Relaxed structures from a DFT study of the fcc Cu(001) / Al-terminated θ-CuAl2(001) junction

They can include metastable forms and reference structures, such as a clean host or a free molecule. Learned potentials proposed many of the starting structures, and made any amorphous part.

The stack (Al102Cu244), relaxed in r2SCAN under constraints:
346
Lattice="13.5176 0 0 0 13.5176 0 0 0 36" pbc="T T F"
Cu 3.962 0.233 6.5
Cu 11.886 0.699 6.5
Cu 6.293 1.165 6.5
Cu 0.699 1.631 6.5
Cu 8.623 2.098 6.5
Cu 3.03 2.564 6.5
Cu 10.954 3.03 6.5
Cu 5.36 3.496 6.5
Cu 13.285 3.962 6.5
Cu 7.691 4.428 6.5
Cu 2.098 4.894 6.5
Cu 10.022 5.36 6.5
Cu 4.428 5.827 6.5
Cu 12.352 6.293 6.5
Cu 6.759 6.759 6.5
Cu 1.165 7.225 6.5
Cu 9.089 7.691 6.5
Cu 3.496 8.157 6.5
Cu 11.42 8.623 6.5
Cu 5.827 9.089 6.5
Cu 0.233 9.556 6.5
Cu 8.157 10.022 6.5
Cu 2.564 10.488 6.5
Cu 10.488 10.954 6.5
Cu 4.894 11.42 6.5
Cu 12.818 11.886 6.5
Cu 7.225 12.352 6.5
Cu 1.631 12.818 6.5
Cu 9.556 13.285 6.5
Cu 0 0 8.306
Cu 7.924 0.466 8.306
Cu 2.331 0.932 8.306
Cu 10.255 1.398 8.306
Cu 4.661 1.864 8.306
Cu 12.585 2.331 8.306
Cu 6.992 2.797 8.306
Cu 1.398 3.263 8.306
Cu 9.322 3.729 8.306
Cu 3.729 4.195 8.306
Cu 11.653 4.661 8.306
Cu 6.06 5.127 8.306
Cu 0.466 5.593 8.306
Cu 8.39 6.06 8.306
Cu 2.797 6.526 8.306
Cu 10.721 6.992 8.306
Cu 5.127 7.458 8.306
Cu 13.051 7.924 8.306
Cu 7.458 8.39 8.306
Cu 1.864 8.856 8.306
Cu 9.789 9.322 8.306
Cu 4.195 9.789 8.306
Cu 12.119 10.255 8.306
Cu 6.526 10.721 8.306
Cu 0.932 11.187 8.306
Cu 8.856 11.653 8.306
Cu 3.263 12.119 8.306
Cu 11.187 12.585 8.306
Cu 5.593 13.051 8.306
Cu 3.962 0.233 10.112
Cu 11.886 0.699 10.112
Cu 6.293 1.165 10.112
Cu 0.699 1.631 10.112
Cu 8.623 2.098 10.112
Cu 3.03 2.564 10.112
Cu 10.954 3.03 10.112
Cu 5.36 3.496 10.112
Cu 13.285 3.962 10.112
Cu 7.691 4.428 10.112
Cu 2.098 4.894 10.112
Cu 10.022 5.36 10.112
Cu 4.428 5.827 10.112
Cu 12.352 6.293 10.112
Cu 6.759 6.759 10.112
Cu 1.165 7.225 10.112
Cu 9.089 7.691 10.112
Cu 3.496 8.157 10.112
Cu 11.42 8.623 10.112
Cu 5.827 9.089 10.112
Cu 0.233 9.556 10.112
Cu 8.157 10.022 10.112
Cu 2.564 10.488 10.112
Cu 10.488 10.954 10.112
Cu 4.894 11.42 10.112
Cu 12.818 11.886 10.112
Cu 7.225 12.352 10.112
Cu 1.631 12.818 10.112
Cu 9.556 13.285 10.112
Cu 7.922 0.456 11.92
Cu 2.331 0.929 11.924
Cu 10.242 1.397 11.918
Cu 4.666 1.857 11.916
Cu 12.569 2.335 11.908
Cu 6.989 2.791 11.918
Cu 1.395 3.27 11.917
Cu 9.313 3.73 11.922
Cu 3.731 4.206 11.921
Cu 11.632 4.668 11.914
Cu 6.063 5.128 11.924
Cu 0.467 5.608 11.922
Cu 8.385 6.059 11.934
Cu 2.801 6.538 11.926
Cu 10.712 6.999 11.929
Cu 5.133 7.46 11.929
Cu 13.052 7.936 11.922
Cu 7.467 8.388 11.932
Cu 1.873 8.859 11.924
Cu 9.787 9.321 11.931
Cu 4.203 9.785 11.926
Cu 12.123 10.259 11.919
Cu 6.537 10.707 11.925
Cu 0.935 11.189 11.915
Cu 8.862 11.644 11.926
Cu 3.27 12.111 11.924
Cu 11.186 12.584 11.917
Cu 5.601 13.045 11.921
Cu 13.513 13.507 11.912
Cu 3.974 0.218 13.725
Cu 11.87 0.702 13.713
Cu 6.301 1.151 13.736
Cu 0.666 1.626 13.681
Cu 8.603 2.085 13.732
Cu 3.04 2.575 13.698
Cu 10.923 3.024 13.728
Cu 5.364 3.488 13.722
Cu 13.247 3.978 13.692
Cu 7.676 4.407 13.74
Cu 2.093 4.919 13.724
Cu 9.997 5.359 13.749
Cu 4.437 5.836 13.737
Cu 12.339 6.308 13.71
Cu 6.755 6.755 13.748
Cu 1.168 7.259 13.739
Cu 11.429 8.643 13.734
Cu 0.248 9.578 13.734
Cu 2.57 10.486 13.733
Cu 10.513 10.956 13.738
Cu 4.92 11.406 13.727
Cu 12.823 11.889 13.74
Cu 7.237 12.33 13.736
Cu 1.633 12.804 13.724
Cu 9.556 13.276 13.724
Cu 9.09 7.683 13.767
Cu 3.513 8.173 13.757
Cu 5.841 9.079 13.752
Cu 8.175 10.013 13.763
Cu 2.305 0.965 15.435
Cu 1.339 3.259 15.417
Cu 13.506 0.025 15.518
Cu 7.943 0.425 15.54
Cu 10.219 1.373 15.539
Cu 4.675 1.863 15.518
Cu 12.554 2.341 15.512
Cu 3.738 4.196 15.517
Cu 11.63 4.655 15.524
Cu 0.419 5.628 15.495
Cu 2.807 6.552 15.528
Cu 10.765 6.998 15.533
Cu 13.047 7.962 15.538
Cu 8.916 11.656 15.545
Cu 3.297 12.085 15.526
Cu 11.196 12.615 15.541
Cu 5.614 13.019 15.541
Cu 6.96 2.779 15.584
Cu 9.28 3.692 15.553
Cu 6.035 5.096 15.562
Cu 8.315 6.013 15.556
Cu 5.151 7.447 15.595
Cu 7.453 8.385 15.586
Cu 1.87 8.904 15.586
Cu 9.845 9.323 15.559
Cu 4.22 9.824 15.557
Cu 12.178 10.264 15.579
Cu 6.546 10.697 15.579
Cu 0.951 11.201 15.58
Cu 3.922 0.272 17.223
Cu 2.925 2.576 17.207
Cu 2.039 4.872 17.179
Cu 9.979 5.339 17.247
Cu 9.109 7.615 17.238
Cu 1.7 12.928 17.214
Cu 11.852 0.76 17.314
Cu 8.574 2.041 17.342
Cu 13.274 3.988 17.299
Cu 1.145 7.216 17.331
Cu 3.527 8.21 17.308
Cu 10.618 10.999 17.311
Cu 7.307 12.26 17.312
Cu 6.329 1.046 17.382
Cu 0.623 1.676 17.391
Cu 10.923 2.993 17.373
Cu 4.377 5.778 17.436
Cu 12.375 6.296 17.402
Cu 5.831 9.129 17.445
Cu 8.293 10.018 17.389
Cu 12.867 11.989 17.406
Cu 5.275 3.408 17.469
Cu 7.593 4.336 17.506
Cu 6.673 6.736 17.488
Cu 11.446 8.672 17.53
Cu 0.279 9.554 17.476
Cu 2.561 10.551 17.505
Cu 4.955 11.496 17.518
Cu 9.59 13.258 17.682
Al 3.306 4.139 19.127
Al 2.341 1.295 19.2
Al 0.859 5.43 19.21
Al 8.309 6.021 19.199
Al 10.754 6.865 19.179
Al 4.956 0.474 19.332
Al 12.61 2.699 19.298
Al 10.393 4.297 19.336
Al 4.829 7.506 19.288
Al 2.099 8.329 19.265
Al 8.83 8.642 19.334
Cu 3.224 12.3 19.271
Al 0.815 12.497 19.332
Al 9.855 1.752 19.405
Al 6.76 2.459 19.367
Al 5.871 5.016 19.447
Al 13.069 7.852 19.413
Al 6.842 10.391 19.351
Al 12.487 10.524 19.387
Al 9.51 11.182 19.442
Al 4.118 10.081 19.474
Al 11.756 13.147 19.461
Al 7.557 13.365 19.453
Cu 12.343 5.155 20.539
Cu 2.92 6.306 20.525
Cu 1.604 10.477 20.472
Cu 0.225 1.002 20.612
Cu 4.265 2.437 20.601
Cu 8.329 3.852 20.585
Cu 6.942 7.773 20.571
Cu 10.94 9.059 20.561
Cu 5.527 11.968 20.589
Cu 9.657 13.237 20.695
Al 11.462 1.126 21.833
Al 8.282 1.536 21.803
Al 0.222 3.299 21.793
Al 5.178 6.379 21.826
Al 0.635 6.533 21.762
Al 3 8.713 21.787
Al 13.271 9.135 21.826
Al 5.573 9.623 21.805
Al 11.041 11.399 21.81
Al 7.841 11.827 21.819
Al 3.308 11.918 21.833
Al 5.741 0.676 21.889
Al 2.458 1.033 21.895
Al 10.614 3.658 21.894
Al 6.066 3.795 21.885
Al 2.789 4.136 21.857
Al 8.369 6.052 21.927
Al 10.963 6.883 21.922
Al 8.693 9.288 21.897
Al 0.064 12.241 21.872
Cu 0.189 1.03 23.029
Cu 4.264 2.42 23.015
Cu 8.319 3.766 23.019
Cu 12.387 5.119 22.994
Cu 2.906 6.453 22.959
Cu 6.923 7.816 23
Cu 11.005 9.16 23.01
Cu 1.552 10.492 22.967
Cu 5.588 11.886 23.015
Cu 9.658 13.221 23.055
Al 4.178 0.134 24.2
Al 9.727 1.981 24.208
Al 6.535 2.337 24.231
Al 1.97 2.486 24.225
Al 12.32 2.844 24.194
Al 4.303 4.683 24.209
Al 1.12 5.056 24.187
Al 10.096 5.178 24.217
Al 6.874 5.534 24.223
Al 12.446 7.389 24.219
Al 9.218 7.752 24.21
Al 4.665 7.883 24.201
Al 1.499 8.237 24.181
Al 7.002 10.093 24.206
Al 3.814 10.458 24.192
Al 12.797 10.562 24.203
Al 9.598 10.942 24.207
Al 1.608 12.772 24.188
Al 11.929 13.153 24.216
Al 7.385 13.27 24.207
Cu 0.195 1.052 25.394
Cu 4.25 2.404 25.394
Cu 8.306 3.756 25.394
Cu 12.361 5.107 25.394
Cu 2.899 6.459 25.394
Cu 6.954 7.811 25.394
Cu 11.009 9.163 25.394
Cu 1.547 10.514 25.394
Cu 5.602 11.866 25.394
Cu 9.658 13.218 25.394
Al 5.666 0.623 26.588
Al 2.469 0.989 26.588
Al 11.439 1.116 26.588
Al 8.242 1.481 26.588
Al 0.259 3.326 26.588
Al 10.58 3.692 26.588
Al 6.032 3.819 26.588
Al 2.835 4.185 26.588
Al 8.369 6.03 26.588
Al 5.173 6.396 26.588
Al 0.625 6.523 26.588
Al 10.946 6.888 26.588
Al 2.962 8.733 26.588
Al 13.283 9.099 26.588
Al 8.735 9.226 26.588
Al 5.539 9.592 26.588
Al 11.073 11.437 26.588
Al 7.876 11.803 26.588
Al 3.328 11.93 26.588
Al 0.132 12.296 26.588
Cu 0.195 1.052 27.783
Cu 4.25 2.404 27.783
Cu 8.306 3.756 27.783
Cu 12.361 5.107 27.783
Cu 2.899 6.459 27.783
Cu 6.954 7.811 27.783
Cu 11.009 9.163 27.783
Cu 1.547 10.514 27.783
Cu 5.602 11.866 27.783
Cu 9.658 13.218 27.783
Al 4.187 0.13 28.977
Al 9.721 1.974 28.977
Al 6.525 2.34 28.977
Al 1.976 2.467 28.977
Al 12.298 2.833 28.977
Al 4.314 4.678 28.977
Al 1.118 5.044 28.977
Al 10.087 5.171 28.977
Al 6.89 5.537 28.977
Al 12.425 7.381 28.977
Al 9.228 7.747 28.977
Al 4.68 7.874 28.977
Al 1.483 8.24 28.977
Al 7.018 10.085 28.977
Al 3.821 10.451 28.977
Al 12.79 10.578 28.977
Al 9.594 10.944 28.977
Al 1.61 12.788 28.977
Al 11.932 13.154 28.977
Al 7.383 13.281 28.977

The stack (Al102Cu244), relaxed in r2SCAN under constraints:
346
Lattice="13.5176 0 0 0 13.5176 0 0 0 36" pbc="T T F"
Cu 3.962 0.233 6.5
Cu 11.886 0.699 6.5
Cu 6.293 1.165 6.5
Cu 0.699 1.631 6.5
Cu 8.623 2.098 6.5
Cu 3.03 2.564 6.5
Cu 10.954 3.03 6.5
Cu 5.36 3.496 6.5
Cu 13.285 3.962 6.5
Cu 7.691 4.428 6.5
Cu 2.098 4.894 6.5
Cu 10.022 5.36 6.5
Cu 4.428 5.827 6.5
Cu 12.352 6.293 6.5
Cu 6.759 6.759 6.5
Cu 1.165 7.225 6.5
Cu 9.089 7.691 6.5
Cu 3.496 8.157 6.5
Cu 11.42 8.623 6.5
Cu 5.827 9.089 6.5
Cu 0.233 9.556 6.5
Cu 8.157 10.022 6.5
Cu 2.564 10.488 6.5
Cu 10.488 10.954 6.5
Cu 4.894 11.42 6.5
Cu 12.818 11.886 6.5
Cu 7.225 12.352 6.5
Cu 1.631 12.818 6.5
Cu 9.556 13.285 6.5
Cu 0 0 8.306
Cu 7.924 0.466 8.306
Cu 2.331 0.932 8.306
Cu 10.255 1.398 8.306
Cu 4.661 1.864 8.306
Cu 12.585 2.331 8.306
Cu 6.992 2.797 8.306
Cu 1.398 3.263 8.306
Cu 9.322 3.729 8.306
Cu 3.729 4.195 8.306
Cu 11.653 4.661 8.306
Cu 6.06 5.127 8.306
Cu 0.466 5.593 8.306
Cu 8.39 6.06 8.306
Cu 2.797 6.526 8.306
Cu 10.721 6.992 8.306
Cu 5.127 7.458 8.306
Cu 13.051 7.924 8.306
Cu 7.458 8.39 8.306
Cu 1.864 8.856 8.306
Cu 9.789 9.322 8.306
Cu 4.195 9.789 8.306
Cu 12.119 10.255 8.306
Cu 6.526 10.721 8.306
Cu 0.932 11.187 8.306
Cu 8.856 11.653 8.306
Cu 3.263 12.119 8.306
Cu 11.187 12.585 8.306
Cu 5.593 13.051 8.306
Cu 3.962 0.233 10.112
Cu 11.886 0.699 10.112
Cu 6.293 1.165 10.112
Cu 0.699 1.631 10.112
Cu 8.623 2.098 10.112
Cu 3.03 2.564 10.112
Cu 10.954 3.03 10.112
Cu 5.36 3.496 10.112
Cu 13.285 3.962 10.112
Cu 7.691 4.428 10.112
Cu 2.098 4.894 10.112
Cu 10.022 5.36 10.112
Cu 4.428 5.827 10.112
Cu 12.352 6.293 10.112
Cu 6.759 6.759 10.112
Cu 1.165 7.225 10.112
Cu 9.089 7.691 10.112
Cu 3.496 8.157 10.112
Cu 11.42 8.623 10.112
Cu 5.827 9.089 10.112
Cu 0.233 9.556 10.112
Cu 8.157 10.022 10.112
Cu 2.564 10.488 10.112
Cu 10.488 10.954 10.112
Cu 4.894 11.42 10.112
Cu 12.818 11.886 10.112
Cu 7.225 12.352 10.112
Cu 1.631 12.818 10.112
Cu 9.556 13.285 10.112
Cu 13.515 -0.001 11.928
Cu 7.932 0.47 11.923
Cu 2.329 0.928 11.919
Cu 10.253 1.397 11.927
Cu 4.662 1.853 11.915
Cu 12.575 2.327 11.926
Cu 6.993 2.795 11.92
Cu 1.391 3.25 11.914
Cu 9.316 3.735 11.918
Cu 3.724 4.185 11.911
Cu 11.641 4.664 11.919
Cu 6.068 5.125 11.916
Cu 0.453 5.598 11.922
Cu 8.387 6.061 11.921
Cu 2.791 6.524 11.92
Cu 10.717 6.998 11.927
Cu 5.131 7.456 11.927
Cu 13.041 7.929 11.926
Cu 7.465 8.392 11.929
Cu 1.854 8.859 11.922
Cu 9.79 9.326 11.927
Cu 4.204 9.792 11.917
Cu 12.116 10.254 11.925
Cu 6.533 10.721 11.924
Cu 0.93 11.19 11.92
Cu 8.865 11.657 11.924
Cu 3.271 12.116 11.915
Cu 11.186 12.594 11.924
Cu 5.605 13.046 11.92
Cu 3.973 0.215 13.725
Cu 6.3 1.161 13.72
Cu 0.692 1.619 13.737
Cu 8.622 2.118 13.737
Cu 3.031 2.542 13.723
Cu 10.929 3.042 13.727
Cu 5.356 3.48 13.711
Cu 13.267 3.959 13.708
Cu 7.689 4.428 13.746
Cu 2.079 4.869 13.702
Cu 10.003 5.369 13.739
Cu 4.429 5.799 13.697
Cu 12.32 6.294 13.739
Cu 6.767 6.756 13.741
Cu 1.141 7.225 13.725
Cu 9.094 7.69 13.742
Cu 3.487 8.168 13.703
Cu 5.84 9.092 13.736
Cu 0.224 9.57 13.741
Cu 8.171 10.034 13.735
Cu 2.57 10.496 13.717
Cu 10.498 10.965 13.74
Cu 4.911 11.424 13.738
Cu 12.814 11.884 13.73
Cu 7.25 12.357 13.734
Cu 1.648 12.811 13.722
Cu 11.883 0.703 13.754
Cu 11.41 8.635 13.758
Cu 9.561 13.295 13.754
Cu 2.786 6.493 15.441
Cu 7.924 0.51 15.538
Cu 2.352 0.9 15.529
Cu 4.679 1.836 15.528
Cu 12.562 2.383 15.518
Cu 6.959 2.787 15.541
Cu 1.392 3.248 15.522
Cu 3.708 4.165 15.518
Cu 11.62 4.65 15.546
Cu 6.031 5.098 15.521
Cu 0.429 5.555 15.509
Cu 5.078 7.431 15.469
Cu 13.033 7.929 15.529
Cu 7.497 8.407 15.54
Cu 1.87 8.878 15.514
Cu 4.19 9.803 15.526
Cu 6.563 10.731 15.54
Cu 0.959 11.204 15.546
Cu 5.635 13.068 15.534
Cu 0.024 13.456 15.522
Cu 10.247 1.447 15.554
Cu 9.317 3.772 15.589
Cu 8.389 6.062 15.585
Cu 10.688 6.98 15.591
Cu 9.778 9.346 15.552
Cu 12.126 10.292 15.591
Cu 8.893 11.656 15.576
Cu 3.275 12.097 15.567
Cu 11.185 12.578 15.577
Cu 11.94 0.73 17.218
Cu 0.681 1.587 17.207
Cu 6.664 6.781 17.225
Cu 1.172 7.198 17.225
Cu 5.795 9.039 17.226
Cu 4.013 0.189 17.302
Cu 8.577 2.191 17.323
Cu 5.281 3.453 17.33
Cu 2.058 4.901 17.29
Cu 3.442 8.106 17.278
Cu 11.398 8.63 17.298
Cu 0.304 9.586 17.34
Cu 7.314 12.412 17.296
Cu 3.036 2.511 17.375
Cu 13.29 3.946 17.441
Cu 7.599 4.429 17.388
Cu 4.362 5.756 17.37
Cu 12.385 6.232 17.356
Cu 5.006 11.443 17.365
Cu 9.555 13.393 17.382
Cu 10.9 3.05 17.538
Cu 10.03 5.393 17.496
Cu 9.068 7.699 17.489
Cu 8.137 10.068 17.495
Cu 2.623 10.464 17.463
Cu 10.491 10.961 17.503
Cu 12.807 11.865 17.494
Cu 1.687 12.801 17.481
Cu 6.311 1.169 17.676
Al 12.676 2.239 19.178
Al 11.124 7.12 19.231
Al 4.638 7.336 19.248
Al 7.292 8.305 19.174
Al 1.672 8.585 19.197
Al 11.015 0.217 19.316
Al 1.72 1.814 19.312
Al 3.264 4.131 19.288
Al 6.94 5.753 19.324
Al 0.715 5.917 19.257
Al 12.294 9.717 19.26
Al 5.351 10.027 19.325
Al 9.051 11.924 19.339
Al 3.549 11.967 19.28
Cu 13.506 13.485 19.258
Al 4.29 1.392 19.408
Al 6.462 3.192 19.448
Al 9.059 4.042 19.385
Al 9.659 9.318 19.441
Al 0.935 11.267 19.44
Al 6.206 12.569 19.438
Al 8.442 1.051 19.451
Al 11.775 4.595 19.459
Cu 10.47 2.392 20.533
Cu 0.835 3.8 20.519
Cu 8.983 6.615 20.462
Cu 11.781 11.801 20.506
Cu 4.982 5.191 20.627
Cu 13.157 7.804 20.594
Cu 3.555 9.178 20.645
Cu 7.527 10.476 20.563
Cu 2.172 13.343 20.627
Cu 6.33 1.124 20.691
Al 8.134 2.529 21.814
Al 4.909 2.92 21.836
Al 10.38 4.726 21.822
Al 2.691 5.201 21.793
Al 12.992 5.584 21.813
Al 10.793 7.977 21.787
Al 13.192 10.127 21.819
Al 9.884 10.567 21.842
Al 2.248 11.047 21.847
Al 7.701 12.815 21.819
Al 4.488 13.264 21.797
Al 13.465 13.314 21.821
Al 10.245 0.135 21.857
Al 2.365 2.084 21.887
Al 12.632 2.427 21.92
Al 7.272 5.063 21.865
Al 4.993 7.431 21.925
Al 1.849 7.755 21.85
Al 7.59 8.296 21.913
Al 5.321 10.702 21.903
Cu 10.362 2.457 23.001
Cu 0.892 3.835 22.99
Cu 4.969 5.163 23.036
Cu 9.035 6.532 22.961
Cu 13.061 7.87 22.988
Cu 3.582 9.235 23.033
Cu 7.633 10.572 23.013
Cu 11.716 11.896 22.973
Cu 2.236 13.301 23.027
Cu 6.312 1.116 23.053
Al 11.769 0.668 24.184
Al 8.582 1.056 24.206
Al 4.032 1.18 24.204
Al 0.82 1.551 24.203
Al 6.373 3.389 24.218
Al 3.16 3.773 24.198
Al 12.134 3.9 24.221
Al 8.955 4.253 24.2
Al 0.959 6.092 24.202
Al 11.278 6.467 24.192
Al 6.75 6.583 24.203
Al 3.522 6.944 24.228
Al 9.081 8.799 24.21
Al 5.869 9.155 24.217
Al 1.319 9.289 24.21
Al 11.65 9.65 24.195
Al 3.661 11.513 24.23
Al 0.462 11.867 24.195
Al 9.438 11.983 24.209
Al 6.249 12.363 24.209
Cu 6.304 1.115 25.395
Cu 10.359 2.467 25.395
Cu 0.897 3.819 25.395
Cu 4.952 5.171 25.395
Cu 9.007 6.523 25.395
Cu 13.062 7.874 25.395
Cu 3.6 9.226 25.395
Cu 7.655 10.578 25.395
Cu 11.711 11.93 25.395
Cu 2.248 13.281 25.395
Al 10.295 0.193 26.589
Al 2.312 2.038 26.589
Al 12.633 2.404 26.589
Al 8.085 2.531 26.589
Al 4.888 2.897 26.589
Al 10.422 4.741 26.589
Al 7.226 5.107 26.589
Al 2.678 5.234 26.589
Al 12.999 5.6 26.589
Al 5.015 7.445 26.589
Al 1.819 7.811 26.589
Al 10.788 7.938 26.589
Al 7.592 8.304 26.589
Al 13.126 10.148 26.589
Al 9.929 10.514 26.589
Al 5.381 10.641 26.589
Al 2.185 11.007 26.589
Al 7.719 12.852 26.589
Al 4.522 13.218 26.589
Al 13.492 13.345 26.589
Cu 6.304 1.115 27.784
Cu 10.359 2.467 27.784
Cu 0.897 3.819 27.784
Cu 4.952 5.171 27.784
Cu 9.007 6.523 27.784
Cu 13.062 7.874 27.784
Cu 3.6 9.226 27.784
Cu 7.655 10.578 27.784
Cu 11.711 11.93 27.784
Cu 2.248 13.281 27.784
Al 11.774 0.686 28.978
Al 8.578 1.052 28.978
Al 4.029 1.179 28.978
Al 0.833 1.545 28.978
Al 6.367 3.39 28.978
Al 3.171 3.755 28.978
Al 12.14 3.883 28.978
Al 8.944 4.248 28.978
Al 0.96 6.093 28.978
Al 11.281 6.459 28.978
Al 6.733 6.586 28.978
Al 3.537 6.952 28.978
Al 9.071 8.797 28.978
Al 5.874 9.163 28.978
Al 1.326 9.29 28.978
Al 11.647 9.655 28.978
Al 3.664 11.5 28.978
Al 0.467 11.866 28.978
Al 9.437 11.993 28.978
Al 6.24 12.359 28.978
